Relaxed structures from a DFT study of interstitial H in amorphous Ga-Zn oxide (Ga:Zn = 1:1)

They can include metastable forms and reference structures, such as a clean host or a free molecule. Learned potentials proposed many of the starting structures, and made any amorphous part.

A periodic cell (Ga36HO90Zn36, charge +1), relaxed in HSE06:
163
Lattice="12.613 0 0 0 12.613 0 0 0 12.613" pbc="T T T"
O 10.268 0.69 0.105
Zn 5.696 7.406 0.156
O 8.425 11.067 0.405
O 4.159 8.622 0.495
O 0.041 7.402 0.563
O 6.047 1.333 0.839
Zn 6.811 3.144 0.828
O 6.893 8.691 0.964
O 0.814 3.095 1.114
Zn 9.108 5.118 1.076
Zn 4.043 2.102 1.202
O 11.125 5.086 1.345
Zn 8.866 8.387 1.346
O 3.829 12.598 1.371
Zn 0.305 1.248 1.459
O 8.527 3.372 1.484
Zn 9.488 1.754 1.574
Ga 4.407 5.296 1.625
Ga 12.085 10.908 1.635
O 0.819 12.123 1.904
O 5.347 3.784 1.959
O 2.705 5.286 2.116
Ga 5.544 12.601 2.074
Ga 3.968 8.237 2.244
O 8.628 6.638 2.345
Ga 0.487 7.778 2.3
Ga 8.779 11.421 2.27
O 11.31 1.927 2.423
O 5.324 6.785 2.387
Ga 1.912 3.726 2.456
Ga 11.561 3.731 2.541
O 10.642 11.588 2.463
Zn 2.54 11.827 2.523
O 6.818 11.437 2.558
O 2.974 2.287 2.794
O 2.252 8.044 2.788
O 12.417 9.456 2.764
O 8.754 9.606 2.904
O 8.768 0.567 2.966
Zn 6.615 9.584 2.959
Ga 7.022 6.791 3.34
O 4.728 9.474 3.296
Zn 10.393 6.283 3.45
O 0.481 3.93 3.609
O 12.324 6.666 3.551
Zn 10.795 0.482 3.723
O 5.308 0.901 3.697
Zn 5.898 3.737 3.784
O 10.313 4.317 3.855
Zn 7.279 0.852 4.147
O 2.832 11.176 4.235
Ga 3.836 1.836 4.393
O 6.9 5.351 4.445
O 7.049 8.277 4.433
Ga 12.228 10.074 4.521
Zn 8.534 4.09 4.573
Ga 0.522 5.428 4.685
Zn 2.196 7.789 4.702
Ga 8.95 8.95 4.669
O 7.27 2.7 4.769
O 12.434 11.923 4.812
O 9.665 7.256 4.943
Ga 4.172 10.172 4.894
O 4.491 3.451 5.109
O 10.518 9.976 5.097
O 2.158 5.966 5.186
O 2.494 1.284 5.413
Zn 1.703 12.208 5.383
O 10.423 1.567 5.457
O 0.694 8.918 5.465
Zn 10.901 3.447 5.651
O 7.751 12.555 5.846
O 3.408 8.8 5.931
O 5.59 10.624 5.923
Zn 3.35 4.774 6.077
O 12.213 4.769 6.122
Zn 6.052 2.687 6.345
Zn 6.383 5.765 6.311
Zn 11.889 0.346 6.368
O 9.318 4.595 6.411
O 8.392 9.65 6.356
Ga 9.365 6.452 6.542
Zn 6.631 8.951 6.478
Ga 9.129 0.85 6.617
Ga 1.788 9.389 6.837
Ga 9.967 10.409 6.799
Ga 6.199 12.137 6.756
O 5.217 1.087 6.852
O 7.691 6.959 7.089
O 1.754 11.161 7.067
Zn 2.187 1.899 7.197
O 4.581 5.921 7.259
O 10.294 12.156 7.317
O 0.301 1.488 7.359
O 6.544 4.17 7.439
O 2.516 3.761 7.462
O 10.816 6.739 7.71
Zn 4.027 7.781 7.65
Ga 12.01 5.322 7.831
O 8.48 1.915 7.902
Zn 8.405 3.843 7.958
O 2.15 8.244 8.199
O 5.716 8.608 8.21
O 10.967 9.754 8.151
O 2.981 0.755 8.61
O 5.992 12.015 8.611
Ga 4.798 0.932 8.732
O 11.248 3.923 8.722
Ga 5.142 4.724 8.664
O 0.868 5.787 8.845
Ga 2.115 11.787 8.755
Zn 7.14 7.398 8.938
Ga 10.766 8.137 8.914
Zn 12.304 2.186 8.962
O 4.903 2.874 9.124
Ga 2.015 4.297 9.088
Zn 11.268 11.563 9.196
Zn 5.575 10.253 9.331
O 3.533 10.651 9.409
Ga 1.174 7.494 9.543
O 9.049 7.83 9.622
O 0.527 11.706 9.642
Zn 8.944 1.617 9.696
O 6.354 5.74 9.713
O 10.859 1.128 9.875
O 1.193 2.967 10.027
O 8.773 3.878 9.995
O 3.527 4.908 9.995
O 12.185 8.187 10.095
H 3.17 10.546 10.314
Ga 10.595 4.241 10.407
O 9.831 11.078 10.42
Zn 8.824 9.501 10.634
O 6.864 9.509 10.74
O 4.778 0.914 10.825
Ga 4.528 2.853 10.914
Ga 7.291 4.679 10.88
O 2.353 7.478 10.954
O 7.991 0.686 11.074
O 10.99 5.866 11.168
Zn 9.343 6.874 11.356
Ga 2.94 5.821 11.532
Ga 11.428 1.512 11.583
O 6.208 3.378 11.583
Zn 0.737 11.721 11.566
O 11.441 3.311 11.711
Ga 6.342 0.583 11.759
O 2.458 10.84 11.777
Ga 9.279 12.114 11.774
Ga 1.319 3.029 11.893
O 1.291 5.021 11.931
O 0.548 1.083 12.033
Zn 11.71 8.73 11.98
Zn 2.709 9.015 11.995
Zn 3.85 12.032 12.088
O 3.239 2.891 12.208
O 7.99 5.776 12.173
O 9.76 8.51 12.285
O 5.72 11.539 12.335
O 4.519 5.877 12.479
Ga 6.843 10.152 12.47
O 12.146 10.508 12.496
Ga 12.249 5.661 12.558

A periodic cell (Ga36HO90Zn36, charge +1), relaxed in r2SCAN:
163
Lattice="12.613 0 0 0 12.613 0 0 0 12.613" pbc="T T T"
O 2.451 10.841 0.002
O 10.277 0.679 0.115
Zn 5.981 7.195 0.063
O 4.456 8.573 0.192
O 0.017 7.471 0.523
O 8.416 11.021 0.474
O 6.503 1.207 0.847
Zn 6.752 3.125 0.831
O 0.807 3.15 1.074
Zn 9.036 5.255 1.07
O 6.989 8.645 1.052
O 3.925 0.162 1.233
Zn 3.809 2.115 1.263
O 8.508 3.487 1.347
O 11.079 5.161 1.28
Zn 8.952 8.475 1.38
Zn 0.323 1.328 1.513
Zn 9.397 1.829 1.451
Ga 4.378 5.253 1.595
Ga 12.023 11.005 1.729
O 5.224 3.656 1.935
Ga 4.051 8.264 1.932
Ga 5.591 0.066 2.027
Zn 2.588 11.552 2.045
O 0.782 12.202 1.959
O 2.694 5.313 2.169
Ga 0.533 7.848 2.237
O 11.243 2.018 2.34
O 5.357 6.739 2.275
Ga 8.731 11.489 2.326
O 8.64 6.694 2.373
Ga 1.832 3.789 2.489
Ga 11.464 3.818 2.498
O 2.341 8.075 2.603
O 10.598 11.668 2.613
O 6.804 11.495 2.695
O 12.417 9.493 2.754
O 8.714 0.697 2.924
O 2.781 2.284 2.884
Zn 6.661 9.593 2.943
O 8.777 9.651 2.957
O 4.766 9.428 3.109
Ga 6.98 6.813 3.317
Zn 10.392 6.364 3.44
O 12.327 6.739 3.493
O 5.289 1.036 3.631
O 0.372 4 3.593
Zn 10.63 0.683 3.674
Zn 5.851 3.664 3.761
O 10.236 4.388 3.833
O 2.917 11.204 3.95
Zn 7.219 0.872 4.14
Ga 3.76 1.812 4.403
O 6.824 5.347 4.409
O 7.036 8.282 4.45
Zn 2.375 7.725 4.509
Zn 8.472 4.162 4.583
Ga 12.266 10.008 4.552
Ga 0.483 5.512 4.669
Ga 8.946 8.953 4.702
Ga 4.201 10.164 4.697
O 7.265 2.72 4.808
O 9.657 7.256 4.976
O 12.59 11.788 4.951
O 4.453 3.423 5.12
O 10.555 9.921 5.138
O 2.152 5.962 5.166
Zn 1.853 12.075 5.294
O 10.487 1.607 5.447
O 0.806 8.828 5.377
O 2.584 1.157 5.564
Zn 10.841 3.529 5.61
O 3.515 8.743 5.779
O 5.585 10.638 5.797
O 7.741 12.578 5.825
Zn 3.273 4.698 6.074
O 12.171 4.827 6.1
Zn 11.951 0.314 6.329
Zn 6.356 5.742 6.298
Zn 6.01 2.709 6.358
O 9.282 4.61 6.437
Zn 6.589 8.971 6.441
O 8.383 9.661 6.393
Ga 9.129 0.893 6.553
Ga 9.338 6.473 6.583
Ga 1.915 9.312 6.721
Ga 6.182 12.097 6.738
Ga 9.971 10.433 6.803
O 5.262 1.088 6.928
O 7.645 6.959 7.094
O 4.537 5.873 7.203
O 2.086 11.05 7.152
O 10.264 12.195 7.302
Zn 2.214 1.716 7.357
O 2.383 3.653 7.42
O 6.522 4.168 7.482
O 0.36 1.163 7.59
Zn 4.078 7.73 7.594
O 10.816 6.792 7.727
Ga 11.989 5.358 7.823
O 8.579 1.945 7.914
Zn 8.384 3.873 8.028
O 2.251 8.275 8.187
O 5.696 8.64 8.189
O 11.039 9.833 8.152
O 5.965 11.908 8.595
O 11.244 3.923 8.701
Ga 5.091 4.749 8.682
O 3.04 0.586 8.788
Ga 4.861 0.906 8.787
O 0.856 5.831 8.816
Zn 12.308 2.249 8.932
Zn 7.129 7.446 8.941
Ga 10.808 8.204 8.929
Ga 2.45 11.485 8.909
Ga 2.003 4.32 9.042
O 4.808 2.886 9.145
Zn 11.252 11.646 9.166
Zn 5.543 10.196 9.445
Ga 1.242 7.516 9.525
Zn 9.024 1.223 9.553
O 9.081 7.852 9.603
O 6.263 5.829 9.716
O 10.975 0.97 9.841
O 0.704 11.253 9.819
O 3.48 5.045 9.889
H 0.522 10.292 9.856
O 1.192 2.999 10.013
O 8.738 4.156 9.985
O 12.281 8.345 10.072
O 3.641 10.596 10.076
Ga 10.559 4.275 10.388
O 9.928 10.997 10.453
Zn 8.819 9.493 10.64
O 4.929 0.898 10.837
O 6.888 9.397 10.761
Ga 7.222 4.79 10.886
O 2.392 7.587 10.945
O 8.085 0.471 10.98
Ga 4.58 2.799 10.959
O 10.988 5.914 11.126
Zn 9.325 6.893 11.355
Ga 2.96 5.916 11.488
Ga 11.449 1.469 11.573
O 11.392 3.271 11.642
O 6.227 3.419 11.579
Zn 3.118 9.282 11.59
Ga 6.477 0.466 11.783
Ga 1.329 3.092 11.868
O 1.293 5.09 11.893
Zn 0.875 11.738 11.937
Zn 3.893 11.921 11.867
Ga 9.375 11.982 11.858
O 0.582 1.082 12.017
Zn 11.729 8.833 12.005
O 3.233 2.897 12.185
O 7.768 6.011 12.193
O 9.793 8.513 12.29
O 5.738 11.462 12.341
Ga 12.251 5.742 12.526
O 4.514 5.793 12.45
Ga 6.797 10.032 12.505
O 11.983 10.65 12.553

A periodic cell (Ga36HO90Zn36, charge +1), relaxed in HSE06:
163
Lattice="12.613 0 0 0 12.613 0 0 0 12.613" pbc="T T T"
O 10.269 0.69 0.1
Zn 5.963 7.205 0.075
O 4.427 8.561 0.212
O 0.014 7.46 0.538
O 8.419 11.027 0.468
O 6.486 1.213 0.835
Zn 6.748 3.127 0.822
O 6.975 8.659 1.045
O 0.82 3.14 1.067
Zn 9.035 5.248 1.072
O 3.933 0.158 1.241
Zn 3.817 2.112 1.264
O 11.082 5.149 1.28
Zn 9.391 1.831 1.446
O 8.499 3.485 1.351
Zn 8.933 8.467 1.378
Zn 0.304 1.325 1.5
Ga 4.38 5.252 1.588
Ga 12.024 10.996 1.745
O 5.232 3.667 1.935
Ga 4.041 8.254 1.949
Ga 5.597 0.072 2.025
O 0.773 12.201 1.958
Zn 2.582 11.568 2.052
O 2.7 5.301 2.157
Ga 0.531 7.845 2.247
O 11.237 2.025 2.336
O 5.361 6.735 2.271
Ga 8.73 11.482 2.321
O 8.636 6.691 2.374
Ga 1.831 3.788 2.48
Ga 11.459 3.819 2.504
O 2.335 8.058 2.618
O 10.594 11.669 2.608
O 6.801 11.489 2.672
O 12.426 9.491 2.771
O 8.704 0.687 2.913
O 2.792 2.297 2.881
Zn 6.655 9.594 2.938
O 8.78 9.653 2.953
O 4.764 9.401 3.131
Ga 6.98 6.814 3.318
Zn 10.39 6.359 3.451
O 12.327 6.733 3.498
O 5.292 1.037 3.625
O 0.373 4.001 3.581
Zn 10.61 0.692 3.66
Zn 5.844 3.681 3.765
O 10.235 4.383 3.837
O 2.922 11.193 3.954
Zn 7.222 0.884 4.142
Ga 3.763 1.816 4.395
O 6.821 5.356 4.412
O 7.044 8.284 4.438
Zn 2.366 7.721 4.529
Zn 8.465 4.173 4.593
Ga 12.277 9.998 4.568
Ga 0.484 5.503 4.664
Ga 8.947 8.953 4.694
Ga 4.2 10.157 4.702
O 7.259 2.729 4.801
O 9.654 7.258 4.977
O 12.605 11.767 4.976
O 4.45 3.422 5.116
O 10.564 9.907 5.139
O 2.152 5.946 5.151
Zn 1.868 12.066 5.302
O 10.475 1.6 5.442
O 0.808 8.823 5.401
O 2.599 1.149 5.555
Zn 10.841 3.529 5.613
O 3.514 8.743 5.787
O 5.575 10.652 5.8
O 7.728 12.593 5.834
Zn 3.272 4.7 6.084
O 12.176 4.825 6.098
Zn 11.943 0.32 6.32
Zn 6.001 2.715 6.349
Zn 6.364 5.742 6.31
O 9.285 4.612 6.437
Zn 6.595 8.999 6.438
O 8.389 9.672 6.373
Ga 9.129 0.885 6.556
Ga 9.347 6.472 6.581
Ga 1.922 9.308 6.734
Ga 6.171 12.11 6.739
Ga 9.978 10.426 6.795
O 5.263 1.097 6.938
O 7.66 6.955 7.092
O 4.543 5.871 7.211
O 2.097 11.038 7.166
Zn 2.209 1.721 7.342
O 10.264 12.186 7.291
O 2.388 3.657 7.432
O 6.521 4.164 7.485
O 0.348 1.204 7.559
Zn 4.083 7.728 7.603
O 10.822 6.789 7.721
Ga 11.996 5.358 7.817
O 8.595 1.938 7.915
Zn 8.381 3.863 8.026
O 2.252 8.263 8.19
O 5.706 8.644 8.183
O 11.022 9.829 8.155
O 5.957 11.916 8.589
O 11.253 3.934 8.703
Ga 5.093 4.75 8.685
O 3.038 0.584 8.783
Ga 4.853 0.912 8.787
O 0.857 5.828 8.814
Zn 12.311 2.251 8.936
Zn 7.133 7.442 8.928
Ga 10.813 8.198 8.922
Ga 2.458 11.485 8.916
Ga 2.006 4.321 9.049
O 4.804 2.895 9.149
Zn 11.245 11.638 9.169
Zn 5.549 10.202 9.443
Ga 1.241 7.509 9.525
Zn 9.032 1.217 9.555
O 9.091 7.856 9.598
O 6.268 5.827 9.712
O 10.979 0.969 9.84
H 0.528 10.293 9.845
O 0.708 11.249 9.815
O 3.476 5.053 9.892
O 1.191 3.006 10.022
O 8.743 4.173 9.979
O 12.281 8.337 10.063
O 3.642 10.594 10.076
Ga 10.561 4.282 10.382
O 9.922 11.01 10.458
Zn 8.831 9.49 10.643
O 4.934 0.906 10.829
O 6.899 9.418 10.765
Ga 7.23 4.797 10.882
O 2.381 7.583 10.947
O 8.077 0.476 10.979
Ga 4.591 2.801 10.959
O 10.992 5.909 11.137
Zn 9.332 6.895 11.344
Ga 2.956 5.918 11.488
Ga 11.447 1.475 11.567
O 11.376 3.269 11.63
O 6.231 3.431 11.571
Zn 3.111 9.281 11.598
Ga 6.471 0.469 11.777
Ga 1.345 3.093 11.87
O 1.295 5.088 11.901
Zn 0.861 11.73 11.945
Zn 3.898 11.916 11.875
Ga 9.365 11.995 11.854
O 0.569 1.077 12.016
Zn 11.728 8.818 12.014
O 3.243 2.89 12.18
O 7.782 6.007 12.187
O 9.788 8.51 12.29
O 5.743 11.467 12.333
O 4.508 5.796 12.449
Ga 12.252 5.735 12.531
Ga 6.812 10.049 12.502
O 11.991 10.63 12.574
O 2.448 10.85 12.608

A periodic cell (Ga36HO90Zn36, charge -1), relaxed in r2SCAN:
163
Lattice="12.613 0 0 0 12.613 0 0 0 12.613" pbc="T T T"
O 4.573 8.758 0.037
O 12.039 10.634 0.035
O 10.226 0.817 0.087
O 2.579 10.476 0.203
Zn 6.059 7.025 0.338
O 12.601 7.517 0.558
O 8.561 11.01 0.563
O 6.559 1.199 0.799
Zn 6.757 3.139 0.877
Zn 9.111 5.082 0.934
O 7.002 8.666 1.06
O 3.883 0.18 1.196
O 0.858 3.176 1.156
Zn 3.845 2.163 1.26
O 11.183 5.139 1.324
Zn 8.958 8.567 1.349
Zn 0.26 1.348 1.485
Zn 9.368 1.89 1.494
Ga 3.444 9.284 1.479
Ga 4.374 5.301 1.703
Ga 12.052 11.012 1.816
O 8.337 3.524 1.906
O 5.148 3.593 1.93
Ga 5.637 12.566 1.889
O 0.802 12.237 1.989
O 5.726 6.447 2.215
O 8.78 6.65 2.27
Ga 0.454 7.888 2.284
Ga 8.779 11.473 2.348
O 11.233 2.055 2.354
Ga 11.606 3.833 2.546
O 2.784 5.237 2.499
O 2.285 8.194 2.455
Ga 1.895 3.697 2.607
Zn 2.593 12.252 2.558
O 10.654 11.709 2.711
O 6.837 11.48 2.758
O 8.726 0.697 2.924
O 2.748 2.083 2.901
Zn 6.58 9.543 2.864
O 12.352 9.509 2.857
O 4.604 9.721 2.852
O 8.832 9.643 2.986
Ga 7.183 6.721 3.314
Zn 10.409 6.362 3.403
O 12.353 6.714 3.541
O 5.215 0.891 3.56
Zn 10.617 0.736 3.715
Zn 5.859 3.727 3.737
O 0.452 3.971 3.722
Zn 8.494 3.856 3.949
O 10.331 4.386 3.851
Zn 7.138 0.759 4.048
O 2.837 11.317 4.184
Ga 3.814 1.763 4.446
O 7 5.256 4.415
Zn 2.438 7.732 4.356
O 7.001 8.272 4.358
Ga 4.196 10.207 4.615
O 7.257 2.621 4.728
Ga 8.962 8.973 4.72
Ga 12.263 10.054 4.659
Ga 0.49 5.516 4.783
O 9.61 7.24 4.947
O 4.468 3.419 5.067
O 12.577 11.812 5.136
O 2.148 6.065 5.238
O 10.559 9.914 5.251
O 0.855 8.855 5.363
O 10.426 1.643 5.459
O 2.583 1.216 5.606
Zn 1.813 12.123 5.631
Zn 10.745 3.592 5.658
O 3.55 8.743 5.672
O 5.579 10.613 5.739
O 7.688 12.554 5.758
Zn 3.312 4.74 6.009
O 12.162 4.819 6.205
Zn 6.089 2.691 6.309
Zn 6.482 5.627 6.273
Zn 6.578 8.911 6.375
O 8.351 9.67 6.399
Zn 11.813 0.348 6.475
Ga 9.011 0.948 6.487
O 9.3 4.586 6.542
Ga 9.316 6.42 6.553
Ga 1.984 9.283 6.702
Ga 6.143 12.092 6.669
O 5.25 1.103 6.872
Ga 9.917 10.475 6.89
O 4.609 5.841 7.134
O 7.628 6.982 7.053
O 2.107 10.992 7.28
O 10.094 12.253 7.335
Zn 2.218 1.808 7.396
O 2.506 3.718 7.419
O 0.346 1.323 7.53
O 6.537 4.1 7.497
Zn 4.097 7.655 7.539
O 10.758 6.793 7.743
O 8.535 1.843 7.985
Ga 11.846 5.294 7.951
Zn 8.432 3.782 8.084
O 5.667 8.638 8.14
O 2.285 8.207 8.156
O 11.003 9.842 8.215
O 5.968 11.927 8.525
Ga 5.09 4.721 8.65
O 3.067 0.607 8.751
Ga 4.878 0.927 8.759
O 0.798 5.812 8.822
O 11.175 3.885 8.905
Zn 7.12 7.432 8.916
Zn 12.313 2.264 9.007
Ga 2.006 4.356 9.023
Ga 10.716 8.191 8.95
Ga 2.369 11.557 9.037
O 4.836 2.872 9.19
Zn 9.248 0.692 9.331
Zn 5.555 10.222 9.324
Ga 1.172 7.52 9.474
Zn 11.633 11.266 9.557
O 6.202 5.844 9.686
O 8.998 7.903 9.651
O 11.138 0.793 9.861
O 8.7 4.364 9.912
O 3.483 5.096 9.859
O 1.316 2.967 9.982
O 12.198 8.257 10.078
O 0.881 11.283 10.072
O 3.719 10.723 10.161
O 9.959 10.983 10.519
Ga 10.435 4.192 10.671
O 6.809 9.484 10.699
O 4.985 0.856 10.847
Zn 8.751 9.521 10.814
O 8.11 0.334 10.877
Ga 7.195 4.842 10.869
O 2.334 7.567 10.903
Ga 4.607 2.752 11.003
O 11.005 5.899 11.175
Zn 3.162 9.223 11.277
Zn 9.319 6.861 11.363
Ga 2.95 5.907 11.471
Ga 11.546 1.369 11.564
O 11.738 3.182 11.578
O 6.219 3.48 11.646
Ga 6.55 0.394 11.748
Ga 1.251 3.127 11.862
O 1.302 5.109 11.932
Ga 9.386 11.994 11.932
Zn 11.732 8.854 11.979
Zn 1.002 11.606 12.033
Zn 3.896 11.863 11.966
O 0.656 0.994 12.119
O 3.218 2.895 12.179
H 9.397 3.986 12.205
O 7.696 6.068 12.182
O 9.807 8.502 12.268
Ga 6.231 9.728 12.414
Ga 12.269 5.79 12.55
O 4.388 5.891 12.568
O 5.76 11.475 12.561

A periodic cell (Ga36HO90Zn36, charge -1), relaxed in HSE06:
163
Lattice="12.613 0 0 0 12.613 0 0 0 12.613" pbc="T T T"
O 4.567 8.767 0.04
O 10.22 0.822 0.075
O 12.047 10.611 0.062
O 2.579 10.48 0.22
Zn 6.071 7.013 0.34
O 12.599 7.504 0.568
O 8.557 11.019 0.565
O 6.547 1.2 0.796
Zn 6.744 3.139 0.878
Zn 9.117 5.076 0.938
O 0.87 3.17 1.14
O 6.991 8.668 1.054
O 3.889 0.176 1.208
Zn 3.838 2.161 1.26
O 11.187 5.128 1.325
Zn 8.942 8.559 1.352
Zn 0.257 1.35 1.477
Zn 9.365 1.89 1.488
Ga 3.447 9.275 1.486
Ga 4.372 5.306 1.692
Ga 12.053 11.013 1.834
O 8.33 3.523 1.899
O 5.142 3.603 1.927
Ga 5.636 12.582 1.902
O 0.787 12.246 2.014
O 5.729 6.438 2.212
O 11.23 2.062 2.348
O 8.777 6.651 2.277
Ga 0.455 7.89 2.287
Ga 8.773 11.472 2.346
O 2.779 5.241 2.467
O 2.28 8.198 2.458
Zn 2.584 12.223 2.546
Ga 1.887 3.711 2.59
Ga 11.594 3.833 2.555
O 10.645 11.708 2.71
O 6.83 11.486 2.755
O 8.719 0.693 2.914
O 2.747 2.11 2.899
Zn 6.581 9.547 2.86
O 12.363 9.51 2.868
O 4.602 9.703 2.861
O 8.828 9.648 2.987
Ga 7.178 6.723 3.314
Zn 10.405 6.359 3.417
O 12.352 6.718 3.541
O 5.214 0.907 3.559
Zn 10.603 0.744 3.7
Zn 5.843 3.734 3.74
O 0.449 3.981 3.705
Zn 8.477 3.864 3.931
O 10.322 4.382 3.853
Zn 7.142 0.767 4.055
O 2.857 11.31 4.179
Ga 3.803 1.772 4.434
O 6.992 5.263 4.412
Zn 2.44 7.734 4.366
O 7.004 8.272 4.35
Ga 4.204 10.201 4.618
O 7.243 2.632 4.716
Ga 8.964 8.971 4.712
Ga 12.277 10.039 4.671
Ga 0.491 5.518 4.773
O 9.607 7.241 4.952
O 4.459 3.419 5.067
O 2.153 6.049 5.212
O 10.573 9.887 5.25
O 12.597 11.787 5.151
O 0.867 8.848 5.378
O 10.421 1.642 5.452
O 2.594 1.204 5.601
Zn 1.834 12.106 5.628
Zn 10.742 3.598 5.661
O 3.557 8.744 5.676
O 5.576 10.623 5.744
O 7.678 12.573 5.773
Zn 3.31 4.742 6.025
O 12.164 4.831 6.194
Zn 6.076 2.69 6.298
Zn 6.492 5.624 6.28
Zn 6.588 8.931 6.377
O 8.361 9.681 6.379
Zn 11.824 0.355 6.454
Ga 9.029 0.929 6.494
O 9.309 4.596 6.552
Ga 9.324 6.425 6.556
Ga 1.996 9.279 6.71
Ga 6.137 12.099 6.677
O 5.253 1.104 6.889
Ga 9.931 10.465 6.875
O 4.615 5.836 7.147
O 7.638 6.981 7.053
O 2.12 10.982 7.288
O 10.118 12.237 7.303
Zn 2.21 1.809 7.383
O 2.498 3.72 7.428
O 0.338 1.339 7.521
O 6.536 4.092 7.494
Zn 4.101 7.649 7.553
O 10.765 6.796 7.742
Ga 11.859 5.303 7.938
O 8.554 1.84 7.976
Zn 8.429 3.779 8.078
O 5.674 8.637 8.139
O 2.285 8.197 8.155
O 10.988 9.838 8.219
O 5.957 11.928 8.527
O 3.063 0.604 8.75
Ga 5.1 4.716 8.654
Ga 4.869 0.926 8.763
O 0.805 5.811 8.818
O 11.193 3.902 8.9
Zn 7.123 7.423 8.91
Ga 10.72 8.189 8.949
Zn 12.316 2.269 9.008
Ga 2.011 4.358 9.029
Ga 2.367 11.558 9.039
O 4.834 2.875 9.194
Zn 5.554 10.223 9.328
Zn 9.228 0.748 9.368
Ga 1.173 7.515 9.473
Zn 11.615 11.281 9.541
O 9.005 7.904 9.65
O 6.222 5.826 9.684
O 11.123 0.81 9.863
O 8.711 4.338 9.915
O 3.484 5.101 9.861
O 1.316 2.975 9.989
O 12.199 8.249 10.073
O 0.87 11.29 10.06
O 3.708 10.72 10.166
O 9.963 10.984 10.538
Ga 10.45 4.199 10.657
O 6.809 9.491 10.706
O 4.992 0.862 10.843
Zn 8.753 9.519 10.817
O 8.102 0.334 10.892
Ga 7.214 4.828 10.87
O 2.334 7.567 10.898
Ga 4.615 2.753 11.003
O 11.005 5.894 11.19
Zn 3.151 9.225 11.292
Zn 9.323 6.864 11.355
Ga 2.95 5.911 11.468
Ga 11.542 1.376 11.563
O 11.738 3.182 11.565
O 6.221 3.483 11.643
Ga 6.541 0.391 11.754
Ga 1.26 3.136 11.859
O 1.305 5.114 11.934
Ga 9.383 11.996 11.937
Zn 11.725 8.839 11.99
Zn 0.973 11.593 12.02
Zn 3.9 11.851 11.98
O 0.638 0.978 12.12
O 3.224 2.889 12.172
H 9.387 3.975 12.199
O 7.705 6.061 12.174
O 9.8 8.497 12.273
Ga 6.221 9.729 12.412
Ga 12.272 5.783 12.558
O 4.386 5.901 12.564
O 5.76 11.475 12.556
